Relaxed surfaces of ZnMg2O3 (Immm)

Miller indices refer to the conventional cell with roughly a = 3.0 Å, b = 9.0 Å, c = 4.2 Å. A slab's termination, or an adsorbate's site, needn't be the most stable one. Unless it was free, the lattice is the bulk crystal's, which may come from another functional.

A (130) slab (8 Mg, 12 O and 4 Zn atoms), relaxed in r2SCAN:
24
Lattice="4.223 0 0 -2.1115 6.3419 0 0 0 20.7114" pbc="T T F"
O 0 2.115 7.132
O 2.112 0.018 7.174
Mg 2.112 2.135 7.209
Zn 0 4.237 7.22
O 2.112 4.228 7.183
Mg 2.112 6.331 7.204
Mg 2.112 0.011 9.297
Zn 0 2.114 9.282
O 2.112 2.113 9.301
Mg 2.112 4.224 9.295
O 0 4.258 9.333
O 2.112 6.323 9.277
Zn 0 0.003 11.429
O 2.112 0.004 11.411
O 0 2.136 11.435
Mg 2.112 2.106 11.415
Mg 0 4.235 11.416
O 2.112 4.201 11.378
Mg 0 2.128 13.508
O 2.112 2.099 13.537
O 0 4.231 13.528
Zn 2.112 4.222 13.492
Mg 0 6.324 13.502
O 0 0.002 13.579

A (130) slab with H added as an adsorbate (1 H, 16 Mg, 24 O and 8 Zn atoms, net moment 0.7 μB), relaxed in r2SCAN with the first 24 atoms held:
49
Lattice="2.1115 6.3419 0 -8.4461 0 0 0 0 20.7114" pbc="T T F"
O -6.335 0.018 5.924
O -2.112 0.018 5.924
O -4.223 2.115 5.882
O 0 2.115 5.882
O -6.335 4.228 5.933
O -2.112 4.228 5.933
Mg -6.335 2.135 5.959
Mg -2.112 2.135 5.959
Zn -4.223 4.237 5.97
Zn 0 4.237 5.97
Mg -6.335 6.331 5.954
Mg -2.112 6.331 5.954
Mg -6.335 0.011 8.047
Mg -2.112 0.011 8.047
Zn -4.223 2.114 8.032
Zn 0 2.114 8.032
Mg -6.335 4.224 8.045
Mg -2.112 4.224 8.045
O -6.335 6.323 8.027
O -2.112 6.323 8.027
O -6.335 2.113 8.051
O -2.112 2.113 8.051
O -4.223 4.258 8.083
O 0 4.258 8.083
O -6.33 4.217 10.119
Zn -2.111 6.323 10.074
O -6.284 0.011 10.187
O -2.161 0.001 10.181
Zn -0.001 0 10.177
Mg -6.33 2.116 10.175
O -4.223 2.108 10.225
Mg -2.117 2.11 10.18
O -0.001 2.128 10.176
Mg -4.209 4.243 10.186
O -2.116 4.22 10.155
Mg -0.015 4.234 10.178
O 0.003 0.028 12.305
O -2.101 2.045 12.263
O -6.347 2.101 12.276
Mg 0.016 2.136 12.267
Mg -4.244 2.226 12.313
Zn -6.346 4.223 12.262
O 0.018 4.249 12.261
O -4.246 4.267 12.271
Mg -4.286 6.337 12.28
Mg 0.065 6.325 12.276
Zn -2.092 4.061 12.451
O -4.238 0.192 12.712
H -2.118 6.188 13.628

A (130) slab with H added as an adsorbate (1 H, 16 Mg, 24 O and 8 Zn atoms, net moment 1 μB), relaxed in r2SCAN with the first 24 atoms held:
49
Lattice="2.1115 6.3419 0 -8.4461 0 0 0 0 20.7114" pbc="T T F"
O -6.335 0.018 5.924
O -2.112 0.018 5.924
O -4.223 2.115 5.882
O 0 2.115 5.882
O -6.335 4.228 5.933
O -2.112 4.228 5.933
Mg -6.335 2.135 5.959
Mg -2.112 2.135 5.959
Zn -4.223 4.237 5.97
Zn 0 4.237 5.97
Mg -6.335 6.331 5.954
Mg -2.112 6.331 5.954
Mg -6.335 0.011 8.047
Mg -2.112 0.011 8.047
Zn -4.223 2.114 8.032
Zn 0 2.114 8.032
Mg -6.335 4.224 8.045
Mg -2.112 4.224 8.045
O -6.335 6.323 8.027
O -2.112 6.323 8.027
O -6.335 2.113 8.051
O -2.112 2.113 8.051
O -4.223 4.258 8.083
O 0 4.258 8.083
O -2.112 4.2 10.12
O -6.333 0.001 10.152
Zn -4.223 0.001 10.175
O -2.113 0.004 10.153
Zn 0 0.003 10.176
Mg -6.334 2.105 10.165
O -4.223 2.137 10.177
Mg -2.112 2.106 10.16
O 0 2.139 10.176
O -6.334 4.202 10.176
Mg -4.223 4.234 10.164
Mg 0 4.236 10.164
Zn -2.112 4.221 12.237
Mg -4.219 6.32 12.244
Mg -0.004 6.325 12.245
O -4.223 0.006 12.32
O 0 0.02 12.295
O -6.334 2.077 12.262
Mg -4.219 2.122 12.252
O -2.112 2.092 12.278
Mg -0.004 2.131 12.251
Zn -6.334 4.216 12.313
O -4.19 4.228 12.259
O -0.033 4.231 12.258
H -6.335 4.256 13.987

A (130) slab (16 Mg, 24 O and 8 Zn atoms), relaxed in r2SCAN with the first 24 atoms held:
48
Lattice="2.1115 6.3419 0 -8.4461 0 0 0 0 20.7114" pbc="T T F"
O -6.335 0.018 5.924
O -2.112 0.018 5.924
O -4.223 2.115 5.882
O 0 2.115 5.882
O -6.335 4.228 5.933
O -2.112 4.228 5.933
Mg -6.335 2.135 5.959
Mg -2.112 2.135 5.959
Zn -4.223 4.237 5.97
Zn 0 4.237 5.97
Mg -6.335 6.331 5.954
Mg -2.112 6.331 5.954
Mg -6.335 0.011 8.047
Mg -2.112 0.011 8.047
Zn -4.223 2.114 8.032
Zn 0 2.114 8.032
Mg -6.335 4.224 8.045
Mg -2.112 4.224 8.045
O -6.335 6.323 8.027
O -2.112 6.323 8.027
O -6.335 2.113 8.051
O -2.112 2.113 8.051
O -4.223 4.258 8.083
O 0 4.258 8.083
O -6.334 4.202 10.128
O -2.112 4.202 10.128
O -6.334 0.004 10.16
Zn -4.223 0.002 10.179
O -2.112 0.004 10.16
Zn 0 0.003 10.178
Mg -6.335 2.107 10.163
O -4.223 2.137 10.184
Mg -2.112 2.107 10.163
O 0 2.137 10.184
Mg -4.223 4.235 10.165
Mg 0 4.235 10.165
Zn -6.335 4.222 12.242
Zn -2.112 4.222 12.242
O -4.223 0.003 12.33
O 0 0.003 12.328
O -6.335 2.1 12.286
Mg -4.223 2.129 12.256
O -2.112 2.099 12.286
Mg 0 2.129 12.255
O -4.223 4.232 12.277
O 0 4.232 12.277
Mg -4.223 6.325 12.25
Mg 0 6.325 12.25

A (130) slab (16 Mg, 24 O and 8 Zn atoms), relaxed in HSE06+D4 with the first 24 atoms held:
48
Lattice="2.1115 6.3419 0 -8.4461 0 0 0 0 20.7114" pbc="T T F"
O -6.335 0.018 5.924
O -2.112 0.018 5.924
O -4.223 2.115 5.882
O 0 2.115 5.882
O -6.335 4.228 5.933
O -2.112 4.228 5.933
Mg -6.335 2.135 5.959
Mg -2.112 2.135 5.959
Zn -4.223 4.237 5.97
Zn 0 4.237 5.97
Mg -6.335 6.331 5.954
Mg -2.112 6.331 5.954
Mg -6.335 0.011 8.047
Mg -2.112 0.011 8.047
Zn -4.223 2.114 8.032
Zn 0 2.114 8.032
Mg -6.335 4.224 8.045
Mg -2.112 4.224 8.045
O -6.335 6.323 8.027
O -2.112 6.323 8.027
O -6.335 2.113 8.051
O -2.112 2.113 8.051
O -4.223 4.258 8.083
O 0 4.258 8.083
O -6.335 4.201 10.121
O -2.112 4.201 10.121
O -6.335 0.005 10.152
Zn -4.223 0.003 10.17
O -2.111 0.005 10.152
Zn 0 0.003 10.17
Mg -6.335 2.107 10.158
O -4.223 2.138 10.176
Mg -2.112 2.107 10.158
O 0 2.138 10.176
Mg -4.223 4.235 10.158
Mg 0 4.235 10.158
Mg -4.223 2.129 12.239
Mg 0 2.129 12.239
Zn -6.335 4.223 12.228
Zn -2.112 4.223 12.228
Mg -4.223 6.326 12.235
Mg 0 6.326 12.235
O -4.223 0.005 12.317
O 0 0.005 12.317
O -6.335 2.099 12.277
O -2.112 2.099 12.277
O -4.223 4.232 12.267
O 0 4.232 12.267

A (130) slab with H added as an adsorbate (1 H, 16 Mg, 24 O and 8 Zn atoms), relaxed in HSE06+D4 with the first 24 atoms held:
49
Lattice="2.1115 6.3419 0 -8.4461 0 0 0 0 20.7114" pbc="T T F"
O -6.335 0.018 5.924
O -2.112 0.018 5.924
O -4.223 2.115 5.882
O 0 2.115 5.882
O -6.335 4.228 5.933
O -2.112 4.228 5.933
Mg -6.335 2.135 5.959
Mg -2.112 2.135 5.959
Zn -4.223 4.237 5.97
Zn 0 4.237 5.97
Mg -6.335 6.331 5.954
Mg -2.112 6.331 5.954
Mg -6.335 0.011 8.047
Mg -2.112 0.011 8.047
Zn -4.223 2.114 8.032
Zn 0 2.114 8.032
Mg -6.335 4.224 8.045
Mg -2.112 4.224 8.045
O -6.335 6.323 8.027
O -2.112 6.323 8.027
O -6.335 2.113 8.051
O -2.112 2.113 8.051
O -4.223 4.258 8.083
O 0 4.258 8.083
Zn -2.112 6.338 10.041
Zn 0.001 0.002 10.147
O -6.33 4.212 10.114
O -2.116 4.219 10.137
O -6.283 0.01 10.177
O -2.161 0 10.171
Mg -6.33 2.115 10.157
O -4.222 2.109 10.217
Mg -2.116 2.099 10.155
O -0.001 2.132 10.168
Mg -4.217 4.241 10.159
Mg -0.006 4.233 10.152
O -2.102 2.056 12.243
Mg 0.01 2.136 12.236
Zn -6.346 4.217 12.233
O -4.206 4.267 12.248
O -0.017 4.253 12.242
O 0.004 0.012 12.278
O -6.347 2.108 12.254
Mg -4.238 2.218 12.291
Zn -2.101 4.094 12.283
Mg -4.294 6.337 12.255
Mg 0.074 6.329 12.252
O -4.235 0.14 12.731
H -2.115 6.335 13.693
